Relaxed point defects in Ir3Si2Ge5 (I4/mmm)

Each is one defect in a periodic cell, named by the atoms that it adds and removes. Nearby atoms may have rearranged, and its site needn't be the most stable one. Unless it was free, the lattice is the bulk crystal's, which may come from another functional.

One interstitial H atom (Ge10HIr6Si4), relaxed in r2SCAN with the lattice free:
21
Lattice="4.3266 4.1879 -4.36 4.3266 4.1879 4.36 4.4816 -4.3401 4.36" pbc="T T T"
Ir 4.368 4.201 -1.364
Ir 3.009 -0.017 0.001
Ir 5.76 -0.017 0.001
Si 4.412 2.087 0.001
Si 6.426 4.207 0.001
Ir 8.371 5.579 0.001
Ir 4.368 4.201 1.365
Ge 10.072 6.941 1.436
Ge 7.261 -1.444 1.47
Ge 7.327 1.367 1.499
Ge 4.361 0.026 2.197
Ge 8.688 4.214 2.164
Ge 5.921 -2.919 2.924
Ge 3.001 -2.82 2.862
Ge 11.588 2.744 2.891
Ge 5.746 2.753 2.925
Ir 4.487 -1.358 4.361
Si 6.808 -0.314 4.361
H 6.437 1.122 4.361
Si 8.733 2.013 4.361
Ge 5.921 -2.919 5.797
